Relaxed surfaces of NaAl12 (I4/mmm)

Miller indices refer to the conventional cell with roughly a = 9.3 Å, c = 5.3 Å. A slab's termination, or an adsorbate's site, needn't be the most stable one. Unless it was free, the lattice is the bulk crystal's, which may come from another functional.

A (001) slab with O added as an adsorbate (48 Al, 4 Na and 1 O atoms), relaxed in r2SCAN with the first 28 atoms held:
53
Lattice="9.2792 0 0 0 9.2792 0 0 0 25.4931" pbc="T T F"
Al 2.229 2.229 6.36
Al 7.05 7.05 6.36
Na 0 0 7.231
Al 4.68 2.606 7.511
Al 6.673 4.599 7.511
Al 2.606 4.68 7.511
Al 4.599 6.673 7.511
Al 3.313 0.09 7.766
Al 0.09 3.313 7.766
Al 9.189 5.966 7.766
Al 5.966 9.189 7.766
Al 7.06 2.22 8.631
Al 2.22 7.06 8.631
Al 2.448 2.448 9.014
Al 6.831 6.831 9.014
Al 1.996 0.018 10.195
Al 4.666 1.358 10.194
Al 0.018 1.996 10.195
Na 4.64 4.64 10.166
Al 7.921 4.613 10.194
Al 1.358 4.666 10.194
Al 9.261 7.283 10.195
Al 4.613 7.921 10.194
Al 7.283 9.261 10.195
Al 6.925 2.354 11.375
Al 2.354 6.925 11.375
Al 2.285 2.285 11.619
Al 6.994 6.994 11.619
Al 6.619 4.629 12.75
Al 4.629 6.619 12.75
Na 0.008 0.008 12.819
Al 3.3 0.024 12.764
Al 4.655 2.661 12.773
Al 0.024 3.3 12.764
Al 2.661 4.655 12.773
Al 9.257 6.01 12.764
Al 6.01 9.257 12.764
Al 7.089 2.207 13.951
Al 2.207 7.089 13.951
Al 6.868 6.868 14.285
Al 2.41 2.41 14.408
Al 4.794 1.286 15.163
Al 7.884 4.644 15.246
Al 1.286 4.794 15.163
Al 4.644 7.884 15.246
Al 9.242 7.252 15.439
Al 7.252 9.242 15.439
Al 9.176 2.301 15.548
Al 2.301 9.176 15.548
O 1.437 1.437 15.697
Na 4.615 4.615 15.694
Al 6.795 2.438 16.628
Al 2.438 6.795 16.628

A (001) slab with O added as an adsorbate (48 Al, 4 Na and 1 O atoms), relaxed in r2SCAN with the first 28 atoms held:
53
Lattice="9.2792 0 0 0 9.2792 0 0 0 25.4931" pbc="T T F"
Al 2.229 2.229 6.36
Al 7.05 7.05 6.36
Na 0 0 7.231
Al 4.68 2.606 7.511
Al 6.673 4.599 7.511
Al 2.606 4.68 7.511
Al 4.599 6.673 7.511
Al 3.313 0.09 7.766
Al 0.09 3.313 7.766
Al 9.189 5.966 7.766
Al 5.966 9.189 7.766
Al 7.06 2.22 8.631
Al 2.22 7.06 8.631
Al 2.448 2.448 9.014
Al 6.831 6.831 9.014
Al 1.996 0.018 10.195
Al 4.666 1.358 10.194
Al 0.018 1.996 10.195
Na 4.64 4.64 10.166
Al 7.921 4.613 10.194
Al 1.358 4.666 10.194
Al 9.261 7.283 10.195
Al 4.613 7.921 10.194
Al 7.283 9.261 10.195
Al 6.925 2.354 11.375
Al 2.354 6.925 11.375
Al 2.285 2.285 11.619
Al 6.994 6.994 11.619
Al 3.312 0.011 12.718
Al 0.016 3.293 12.728
Na 0.024 0.008 12.822
Al 4.663 2.675 12.763
Al 6.61 4.622 12.77
Al 2.608 4.659 12.837
Al 9.253 6.004 12.767
Al 4.614 6.616 12.784
Al 6.017 9.253 12.779
Al 7.093 2.203 13.965
Al 2.186 7.107 13.955
Al 2.405 2.359 14.283
Al 6.867 6.837 14.346
Al 4.744 1.33 15.186
Al 8.023 4.552 15.195
Al 4.563 7.949 15.237
Al 1.448 4.617 15.438
Al 9.27 7.21 15.449
Al 7.264 9.233 15.445
Al 2.04 0.025 15.503
Al 0.061 2.053 15.472
Na 4.646 4.585 16.112
Al 6.897 2.404 16.612
Al 2.473 6.874 16.643
O 2.523 5.126 16.741

A (001) slab with O added as an adsorbate (48 Al, 4 Na and 1 O atoms), relaxed in r2SCAN with the first 28 atoms held:
53
Lattice="9.2792 0 0 0 9.2792 0 0 0 25.4931" pbc="T T F"
Al 2.229 2.229 6.36
Al 7.05 7.05 6.36
Na 0 0 7.231
Al 4.68 2.606 7.511
Al 6.673 4.599 7.511
Al 2.606 4.68 7.511
Al 4.599 6.673 7.511
Al 3.313 0.09 7.766
Al 0.09 3.313 7.766
Al 9.189 5.966 7.766
Al 5.966 9.189 7.766
Al 7.06 2.22 8.631
Al 2.22 7.06 8.631
Al 2.448 2.448 9.014
Al 6.831 6.831 9.014
Al 1.996 0.018 10.195
Al 4.666 1.358 10.194
Al 0.018 1.996 10.195
Na 4.64 4.64 10.166
Al 7.921 4.613 10.194
Al 1.358 4.666 10.194
Al 9.261 7.283 10.195
Al 4.613 7.921 10.194
Al 7.283 9.261 10.195
Al 6.925 2.354 11.375
Al 2.354 6.925 11.375
Al 2.285 2.285 11.619
Al 6.994 6.994 11.619
Al 3.294 0.017 12.737
Al 4.668 2.68 12.747
Al 0.003 3.289 12.684
Al 6 9.251 12.744
Na 9.278 0.022 12.798
Al 6.667 4.618 12.793
Al 2.634 4.679 12.774
Al 9.239 6.009 12.832
Al 4.64 6.583 12.758
Al 2.2 7.122 13.949
Al 7.079 2.195 13.978
Al 2.419 2.411 14.277
Al 6.863 6.756 14.413
Al 4.68 1.267 15.136
Al 4.559 7.903 15.167
Al 1.439 4.817 15.27
Al 9.254 7.309 15.415
Al 7.229 9.201 15.411
Al 1.977 0.067 15.467
Al 0 2.064 15.513
Al 7.753 4.508 15.52
Na 4.584 4.602 15.779
O 0.101 3.855 15.996
Al 6.647 2.253 16.631
Al 2.439 6.918 16.618

A (001) slab (48 Al and 4 Na atoms), relaxed in r2SCAN with the first 28 atoms held:
52
Lattice="9.2792 0 0 0 9.2792 0 0 0 25.4931" pbc="T T F"
Al 2.229 2.229 6.36
Al 7.05 7.05 6.36
Na 0 0 7.231
Al 4.68 2.606 7.511
Al 6.673 4.599 7.511
Al 2.606 4.68 7.511
Al 4.599 6.673 7.511
Al 3.313 0.09 7.766
Al 0.09 3.313 7.766
Al 9.189 5.966 7.766
Al 5.966 9.189 7.766
Al 7.06 2.22 8.631
Al 2.22 7.06 8.631
Al 2.448 2.448 9.014
Al 6.831 6.831 9.014
Al 1.996 0.018 10.195
Al 4.666 1.358 10.194
Al 0.018 1.996 10.195
Na 4.64 4.64 10.166
Al 7.921 4.613 10.194
Al 1.358 4.666 10.194
Al 9.261 7.283 10.195
Al 4.613 7.921 10.194
Al 7.283 9.261 10.195
Al 6.925 2.354 11.375
Al 2.354 6.925 11.375
Al 2.285 2.285 11.619
Al 6.994 6.994 11.619
Al 3.284 0.018 12.765
Al 4.658 2.652 12.763
Al 0.021 3.286 12.769
Al 6.625 4.62 12.762
Al 2.652 4.656 12.761
Al 9.259 5.994 12.766
Al 4.622 6.623 12.76
Na 0 9.275 12.81
Al 5.994 9.258 12.765
Al 7.08 2.196 13.96
Al 2.198 7.078 13.961
Al 2.416 2.412 14.332
Al 6.867 6.864 14.329
Al 4.725 1.328 15.207
Al 7.954 4.553 15.2
Al 1.338 4.722 15.218
Al 4.559 7.945 15.2
Al 2.048 0.033 15.466
Al 0.035 2.044 15.463
Al 9.245 7.225 15.464
Al 7.232 9.244 15.463
Na 4.642 4.636 15.772
Al 6.867 2.417 16.618
Al 2.422 6.863 16.616
